Relaxed structures from a DFT study of O on As's site at the Ga core of the 30° Shockley partial in GaAs (F-43m)

They can include metastable forms and reference structures, such as a clean host or a free molecule. Learned potentials proposed many of the starting structures, and made any amorphous part.

The defect in the dipole's cell (As287Ga288O, net moment 1 μB), relaxed in r2SCAN:
576
Lattice="21.4436 -19.6645 0.9696 20.3312 19.6645 -0.8532 0 0 16.0337" pbc="T T T"
As 12.503 9.401 -0.362
Ga 14.833 10.228 -0.25
Ga 28.738 10.218 -0.282
As 17.211 6.131 -0.185
Ga 26.478 6.935 -0.189
As 19.498 9.396 -0.17
As 26.44 9.386 -0.202
Ga 21.815 10.207 -0.158
As 14.848 12.695 -0.247
Ga 17.178 13.51 -0.16
Ga 24.12 13.475 -0.154
As 21.939 2.85 -0.06
Ga 17.28 3.68 -0.113
Ga 24.245 3.666 -0.08
As 24.172 6.119 -0.142
Ga 19.531 6.942 -0.148
As 21.809 12.662 -0.132
As 24.136 15.93 -0.085
As 17.228 15.971 -0.096
Ga 19.56 16.79 -0.046
As 12.982 -0.455 0.147
Ga 15.232 0.413 0.059
Ga 22.067 0.399 0.058
Ga 12.998 -2.916 0.29
Ga 26.886 -2.862 0.25
As 29.303 -6.948 0.407
As 31.655 -3.608 0.411
Ga 10.739 -6.301 0.472
Ga 31.631 -6.084 0.5
As 10.765 -3.892 0.478
As 8.403 -7.011 0.597
Ga 6.1 -2.906 0.716
Ga 34.002 -2.794 0.831
As 6.131 -0.431 0.851
Ga 3.889 0.438 0.95
As 41.125 -0.407 1.051
Ga 38.799 0.424 1.069
As 4.22 2.879 1.199
As 34.136 -0.357 1.29
Ga 6.583 3.68 1.265
As 6.642 6.137 1.369
Ga 34.49 3.784 1.521
As 34.531 6.22 1.552
Ga 8.988 6.921 1.558
Ga 11.337 10.243 1.617
As 11.438 2.806 1.685
As 32.203 2.995 1.706
As 13.702 6.125 1.722
Ga 29.925 6.999 1.69
As 29.905 9.438 1.704
As 9.581 -0.619 1.766
Ga 13.757 3.67 1.801
As 27.644 6.126 1.805
Ga 16.03 6.945 1.801
As 16.009 9.402 1.766
As 22.973 9.388 1.844
Ga 18.333 10.22 1.827
Ga 25.284 10.2 1.811
As 18.338 12.679 1.847
As 25.269 12.652 1.835
As 18.457 2.856 1.917
As 25.412 2.85 1.929
Ga 20.771 3.67 1.932
Ga 27.711 3.667 1.871
As 20.698 6.123 1.867
Ga 23.012 6.934 1.863
Ga 20.659 13.492 1.878
As 20.701 15.949 1.95
Ga 23.018 16.773 1.945
As 30.049 -0.425 2.022
Ga 25.571 0.399 2.03
As 16.305 -0.412 2.119
As 23.263 -0.419 2.063
Ga 11.771 0.393 2.079
Ga 18.609 0.408 2.079
As 18.718 -16.786 2.199
Ga 21.034 -15.962 2.167
As 21.108 -13.504 2.249
As 21.064 -3.681 2.197
Ga 16.427 -2.864 2.221
Ga 23.379 -2.871 2.202
Ga 16.506 -12.654 2.317
Ga 23.429 -12.688 2.261
As 16.514 -10.205 2.339
As 23.457 -10.231 2.291
Ga 18.824 -9.397 2.293
Ga 25.782 -9.421 2.335
As 25.778 -6.964 2.311
As 18.804 -6.945 2.277
Ga 21.117 -6.134 2.261
As 14.131 -3.697 2.31
As 28.067 -3.69 2.297
Ga 30.389 -2.839 2.337
Ga 14.168 -6.15 2.356
Ga 28.103 -6.145 2.383
Ga 9.56 -3.007 2.408
Ga 32.172 0.645 2.406
As 30.457 -10.268 2.485
Ga 11.886 -9.426 2.475
As 11.871 -6.986 2.5
As 32.803 -6.948 2.535
Ga 7.242 -6.204 2.617
Ga 35.143 -6.155 2.729
As 7.253 -3.758 2.669
Ga 7.479 0.41 2.745
As 35.198 -3.697 2.799
Ga 37.546 -2.885 2.906
As 2.802 -0.424 2.95
Ga 0.509 0.422 2.988
As 37.785 -0.431 3.118
Ga 35.515 0.382 3.189
As 7.797 2.821 3.26
As 35.625 2.869 3.459
Ga 10.175 3.579 3.609
As 10.17 6.063 3.595
Ga 33.387 7.013 3.573
As 12.504 9.393 3.647
Ga 31.104 3.847 3.718
As 31.066 6.263 3.699
Ga 12.502 6.921 3.7
Ga 28.75 10.221 3.73
As 14.945 2.852 3.849
As 17.206 6.123 3.823
Ga 26.487 6.94 3.816
As 19.498 9.398 3.837
As 26.446 9.394 3.805
Ga 14.838 10.206 3.761
As 14.858 12.665 3.772
As 21.947 2.852 3.948
As 28.866 2.855 3.873
Ga 17.274 3.669 3.899
Ga 24.252 3.665 3.929
As 24.181 6.12 3.867
Ga 19.527 6.94 3.861
Ga 21.816 10.212 3.85
As 21.816 12.671 3.875
Ga 17.185 13.485 3.861
Ga 24.132 13.487 3.855
As 17.238 15.941 3.941
As 24.173 15.948 3.923
Ga 28.937 0.376 4.045
Ga 19.563 16.77 3.976
As 19.805 -0.414 4.077
As 26.656 -0.429 4.095
Ga 15.079 0.409 4.093
Ga 22.108 0.402 4.065
As 22.179 -16.785 4.162
Ga 17.581 -15.953 4.224
Ga 24.51 -15.959 4.178
As 17.597 -3.683 4.222
As 24.549 -3.695 4.23
Ga 19.901 -2.866 4.193
As 12.749 -0.434 4.201
As 17.649 -13.495 4.299
As 24.588 -13.503 4.267
Ga 19.959 -12.679 4.263
Ga 26.921 -12.692 4.332
As 19.976 -10.223 4.294
Ga 22.293 -9.41 4.292
As 15.341 -6.953 4.344
As 22.279 -6.956 4.275
Ga 17.647 -6.135 4.283
Ga 24.599 -6.148 4.3
Ga 12.951 -2.881 4.303
Ga 26.869 -2.876 4.267
As 13.059 -10.221 4.447
As 26.958 -10.231 4.353
Ga 15.362 -9.4 4.356
As 29.309 -6.945 4.411
As 31.672 -3.597 4.406
Ga 29.293 -9.418 4.462
Ga 10.678 -6.135 4.491
Ga 31.64 -6.081 4.5
As 10.644 -3.655 4.501
As 8.393 -6.994 4.609
Ga 6.164 -2.906 4.72
Ga 34.057 -2.86 4.807
As 6.387 -0.44 4.816
Ga 4.05 0.412 4.933
Ga 32.269 0.656 4.88
As 41.167 -0.43 5.104
As 34.4 -0.44 5.184
Ga 38.897 0.421 5.161
As 4.241 2.867 5.2
Ga 6.594 3.667 5.26
As 6.649 6.129 5.366
Ga 34.531 3.77 5.484
As 34.549 6.209 5.547
Ga 8.991 6.918 5.559
Ga 11.335 10.239 5.622
As 11.394 2.782 5.715
As 32.257 2.976 5.664
As 13.689 6.105 5.735
Ga 29.924 6.998 5.733
As 29.905 9.437 5.727
Ga 13.736 3.644 5.818
As 27.639 6.131 5.82
Ga 16.023 6.928 5.811
As 16.008 9.385 5.779
Ga 18.332 10.208 5.84
Ga 25.281 10.194 5.819
As 25.262 12.645 5.848
As 25.408 2.849 5.947
As 18.462 2.857 5.924
Ga 20.775 3.67 5.94
Ga 27.703 3.674 5.86
As 20.699 6.123 5.874
Ga 23.013 6.932 5.869
As 22.971 9.385 5.852
As 18.343 12.666 5.867
Ga 20.663 13.487 5.89
Ga 23.024 16.778 5.949
As 30.287 -0.358 6.008
As 20.707 15.945 5.968
As 16.329 -0.417 6.069
As 23.245 -0.421 6.107
Ga 18.628 0.409 6.055
Ga 25.544 0.398 6.1
As 18.725 -16.782 6.21
Ga 21.037 -15.954 6.181
As 21.062 -3.683 6.213
Ga 16.428 -2.869 6.215
Ga 23.376 -2.874 6.217
As 21.11 -13.499 6.26
Ga 16.519 -12.656 6.32
Ga 23.429 -12.679 6.271
As 23.46 -10.223 6.299
Ga 18.826 -9.398 6.304
Ga 25.786 -9.412 6.345
As 25.787 -6.953 6.318
As 18.803 -6.946 6.291
Ga 14.173 -6.154 6.35
Ga 21.116 -6.136 6.274
As 14.133 -3.703 6.288
As 28.094 -3.669 6.298
Ga 30.42 -2.799 6.331
Ga 11.634 0.383 6.274
As 16.517 -10.208 6.351
Ga 11.886 -9.432 6.45
As 11.874 -6.992 6.441
Ga 28.116 -6.131 6.387
As 30.457 -10.272 6.491
As 32.797 -6.952 6.541
Ga 7.234 -6.217 6.638
Ga 9.526 -3.006 6.626
Ga 35.143 -6.182 6.74
As 7.227 -3.775 6.714
As 35.197 -3.731 6.808
Ga 37.535 -2.891 6.926
As 2.836 -0.419 6.923
Ga 7.339 0.428 6.945
Ga 0.537 0.418 7.005
Ga 35.508 0.467 7.145
As 37.757 -0.431 7.153
As 9.514 -0.612 7.253
As 7.758 2.846 7.288
As 35.626 2.911 7.469
Ga 10.152 3.596 7.631
As 10.16 6.072 7.606
Ga 33.39 7.006 7.57
Ga 31.124 3.716 7.706
As 31.097 6.171 7.703
Ga 12.496 6.922 7.708
As 12.502 9.392 7.653
Ga 28.738 10.216 7.744
As 17.209 6.131 7.835
Ga 26.478 6.932 7.83
As 26.44 9.384 7.816
Ga 14.838 10.2 7.771
As 14.859 12.657 7.785
As 14.964 2.85 7.856
As 28.855 2.874 7.878
Ga 17.279 3.681 7.905
Ga 24.248 3.665 7.943
As 24.172 6.118 7.879
Ga 19.53 6.941 7.87
As 19.497 9.395 7.851
Ga 21.814 10.206 7.86
As 21.808 12.661 7.89
Ga 17.183 13.488 7.873
Ga 24.118 13.474 7.866
As 24.135 15.929 7.938
Ga 29.107 0.435 8.016
As 21.942 2.85 7.962
As 17.235 15.947 7.96
Ga 19.565 16.777 7.993
As 19.766 -0.412 8.099
As 26.79 -0.413 8.093
Ga 15.23 0.413 8.075
Ga 22.077 0.399 8.094
As 22.184 -16.787 8.173
Ga 17.598 -15.951 8.241
Ga 24.516 -15.963 8.183
As 17.582 -3.679 8.233
As 24.566 -3.683 8.236
Ga 19.89 -2.863 8.204
As 12.98 -0.455 8.162
As 17.655 -13.494 8.31
As 24.589 -13.507 8.269
Ga 19.964 -12.677 8.275
Ga 26.924 -12.705 8.335
As 19.982 -10.221 8.303
Ga 22.298 -9.406 8.302
As 22.288 -6.951 8.283
Ga 17.636 -6.132 8.293
Ga 24.609 -6.139 8.306
Ga 12.997 -2.915 8.307
Ga 26.89 -2.867 8.269
As 26.956 -10.24 8.359
Ga 15.351 -9.402 8.363
As 15.327 -6.951 8.355
As 29.3 -6.953 8.418
As 31.647 -3.613 8.412
As 13.041 -10.21 8.451
Ga 29.289 -9.426 8.469
Ga 10.736 -6.299 8.49
Ga 31.628 -6.094 8.509
As 10.764 -3.89 8.494
As 8.402 -7.012 8.617
Ga 6.099 -2.905 8.736
Ga 34.022 -2.892 8.791
As 6.128 -0.431 8.878
As 34.247 -0.442 8.979
Ga 3.885 0.436 8.986
As 41.145 -0.421 9.135
Ga 38.828 0.404 9.221
As 4.216 2.877 9.222
Ga 6.58 3.678 9.284
As 6.638 6.134 9.387
Ga 34.537 3.768 9.534
As 34.549 6.207 9.551
Ga 8.985 6.917 9.575
Ga 11.332 10.234 9.63
As 11.436 2.806 9.701
As 32.252 2.975 9.728
As 13.7 6.125 9.739
Ga 29.938 6.977 9.718
As 29.91 9.422 9.725
As 9.581 -0.619 9.78
Ga 13.755 3.67 9.818
As 27.647 6.129 9.828
Ga 16.028 6.945 9.824
As 16.006 9.401 9.797
Ga 25.282 10.199 9.827
As 18.454 2.857 9.935
Ga 20.769 3.671 9.95
Ga 27.713 3.673 9.896
As 20.696 6.123 9.884
Ga 23.009 6.935 9.88
As 22.972 9.388 9.862
Ga 18.331 10.216 9.851
As 18.337 12.673 9.882
As 25.27 12.65 9.852
Ga 20.658 13.487 9.904
As 25.419 2.848 9.954
As 20.7 15.943 9.986
Ga 23.017 16.771 9.971
As 16.299 -0.413 10.135
As 23.294 -0.415 10.1
As 30.202 -0.413 10.117
Ga 11.771 0.394 10.094
Ga 18.602 0.409 10.096
Ga 25.617 0.398 10.092
As 18.72 -16.795 10.232
Ga 21.037 -15.966 10.196
As 21.072 -3.678 10.215
Ga 16.425 -2.865 10.237
Ga 23.389 -2.867 10.223
Ga 32.398 0.582 10.16
As 21.108 -13.507 10.27
Ga 16.521 -12.657 10.329
Ga 23.429 -12.689 10.28
As 23.457 -10.231 10.308
Ga 18.827 -9.396 10.31
As 25.78 -6.96 10.326
As 18.808 -6.944 10.294
Ga 21.122 -6.132 10.279
As 14.13 -3.699 10.325
As 28.077 -3.684 10.309
As 16.518 -10.208 10.353
Ga 25.782 -9.42 10.351
Ga 14.168 -6.151 10.371
Ga 28.107 -6.145 10.396
Ga 9.56 -3.006 10.425
Ga 30.41 -2.867 10.371
As 30.451 -10.274 10.503
Ga 11.887 -9.431 10.486
As 11.871 -6.989 10.514
As 32.79 -6.96 10.547
Ga 7.241 -6.203 10.634
Ga 35.128 -6.17 10.741
As 7.255 -3.758 10.686
As 35.157 -3.718 10.814
Ga 7.486 0.411 10.763
Ga 37.492 -2.895 10.932
As 2.799 -0.427 10.993
Ga 0.504 0.414 11.056
Ga 35.241 0.465 11.058
As 37.558 -0.429 11.205
As 7.799 2.822 11.277
As 35.622 2.891 11.516
Ga 10.177 3.581 11.627
As 10.171 6.065 11.613
Ga 33.396 7.004 11.577
As 31.09 6.213 11.718
Ga 12.501 6.924 11.717
As 12.5 9.398 11.665
Ga 28.751 10.221 11.742
O 33.423 0.334 11.789
Ga 31.126 3.781 11.751
As 17.203 6.124 11.844
Ga 26.484 6.944 11.834
As 26.447 9.396 11.821
Ga 14.829 10.227 11.787
As 14.839 12.693 11.803
As 14.943 2.853 11.866
As 28.875 2.864 11.901
Ga 17.271 3.671 11.917
Ga 24.249 3.669 11.947
As 24.179 6.122 11.882
Ga 19.526 6.94 11.879
As 19.498 9.395 11.858
Ga 21.816 10.209 11.868
As 21.82 12.667 11.895
Ga 17.169 13.503 11.884
Ga 24.134 13.484 11.872
As 24.18 15.944 11.941
As 21.945 2.853 11.964
As 17.205 15.961 11.97
Ga 19.536 16.778 11.996
As 19.8 -0.414 12.09
As 26.787 -0.409 12.138
Ga 15.074 0.41 12.108
Ga 22.101 0.402 12.077
Ga 29.113 0.413 12.145
As 22.175 -16.79 12.194
Ga 24.506 -15.961 12.202
As 17.597 -3.684 12.238
As 24.57 -3.682 12.248
Ga 19.902 -2.866 12.208
As 12.746 -0.434 12.217
Ga 17.589 -15.954 12.254
As 17.648 -13.494 12.32
As 24.582 -13.507 12.287
Ga 19.959 -12.677 12.283
As 19.979 -10.219 12.311
Ga 22.296 -9.405 12.309
As 22.287 -6.949 12.292
Ga 17.647 -6.135 12.299
Ga 24.61 -6.138 12.318
Ga 12.951 -2.882 12.318
Ga 26.896 -2.864 12.291
Ga 26.914 -12.699 12.351
As 26.948 -10.24 12.37
Ga 15.363 -9.402 12.369
As 15.341 -6.955 12.359
As 29.288 -6.966 12.427
As 31.624 -3.653 12.423
As 13.06 -10.228 12.455
Ga 29.28 -9.433 12.48
Ga 10.68 -6.136 12.506
Ga 31.615 -6.119 12.517
As 10.645 -3.657 12.517
As 8.395 -6.995 12.622
Ga 6.169 -2.906 12.737
Ga 33.953 -2.758 12.762
As 6.402 -0.441 12.833
Ga 4.07 0.411 12.952
As 41.06 -0.419 13.133
Ga 38.745 0.418 13.219
As 4.247 2.867 13.218
Ga 6.598 3.67 13.278
As 6.651 6.131 13.383
Ga 32.992 0.537 13.639
Ga 34.509 3.831 13.553
As 34.552 6.253 13.568
Ga 8.992 6.921 13.577
Ga 11.336 10.247 13.642
As 11.396 2.783 13.733
As 32.27 2.939 13.707
Ga 29.93 6.994 13.735
As 29.907 9.434 13.734
Ga 13.737 3.647 13.836
As 13.689 6.109 13.752
As 27.64 6.137 13.833
Ga 16.02 6.937 13.83
As 16.004 9.396 13.798
Ga 25.282 10.194 13.836
As 18.46 2.856 13.939
Ga 27.7 3.683 13.888
As 20.699 6.122 13.89
Ga 23.011 6.933 13.885
As 22.972 9.385 13.869
Ga 18.33 10.214 13.856
As 25.265 12.645 13.865
As 18.34 12.672 13.878
Ga 20.661 13.49 13.903
As 25.407 2.85 13.957
Ga 20.773 3.67 13.954
As 20.705 15.947 13.973
Ga 23.023 16.778 13.959
As 16.324 -0.418 14.083
As 23.246 -0.42 14.105
As 30.525 -0.341 14.081
Ga 18.62 0.408 14.067
Ga 25.547 0.396 14.088
As 18.705 -16.785 14.246
Ga 21.023 -15.957 14.206
As 21.066 -3.68 14.227
Ga 16.427 -2.869 14.23
Ga 23.38 -2.871 14.23
As 21.103 -13.499 14.28
Ga 23.424 -12.679 14.29
Ga 16.526 -12.638 14.339
As 23.459 -10.221 14.318
Ga 18.829 -9.39 14.321
As 18.806 -6.94 14.307
As 25.792 -6.948 14.338
Ga 21.119 -6.132 14.29
As 14.133 -3.703 14.304
As 28.109 -3.659 14.324
Ga 11.637 0.384 14.292
As 16.52 -10.194 14.367
Ga 25.786 -9.409 14.363
Ga 14.173 -6.155 14.365
Ga 28.123 -6.125 14.408
Ga 30.439 -2.792 14.366
As 30.457 -10.269 14.508
Ga 11.888 -9.436 14.461
As 11.875 -6.995 14.455
As 32.79 -6.944 14.561
Ga 9.529 -3.006 14.643
Ga 7.236 -6.216 14.652
As 7.231 -3.775 14.73
Ga 35.111 -6.096 14.753
As 35.132 -3.614 14.817
Ga 37.473 -2.825 14.936
As 2.834 -0.418 14.92
Ga 0.532 0.417 14.985
Ga 7.35 0.431 14.96
As 37.423 -0.353 15.139
Ga 35.008 0.543 15.207
As 9.521 -0.613 15.272
As 7.763 2.848 15.304
As 35.593 2.944 15.529
Ga 10.156 3.599 15.649
As 10.163 6.077 15.624
Ga 33.383 7.022 15.598
Ga 31.12 3.741 15.717
As 31.089 6.19 15.714
Ga 12.499 6.929 15.726
As 14.965 2.85 15.873
As 28.857 2.868 15.884
Ga 29.095 0.416 15.963
As 19.759 -0.413 16.106
As 26.769 -0.412 16.071
As 22.188 -16.789 16.184
Ga 24.518 -15.961 16.196
As 17.581 -3.678 16.249
Ga 19.889 -2.864 16.217
Ga 17.571 -15.938 16.266
As 17.644 -13.483 16.331
As 24.59 -13.505 16.285
Ga 19.956 -12.673 16.294
As 19.98 -10.217 16.32
Ga 22.296 -9.405 16.319
As 22.287 -6.95 16.3
Ga 17.636 -6.131 16.31
Ga 24.608 -6.139 16.325
As 24.565 -3.684 16.253
Ga 26.925 -12.702 16.351
As 26.958 -10.238 16.376
Ga 15.351 -9.397 16.382
As 15.327 -6.947 16.372
As 13.039 -10.197 16.471
Ga 29.291 -9.421 16.486
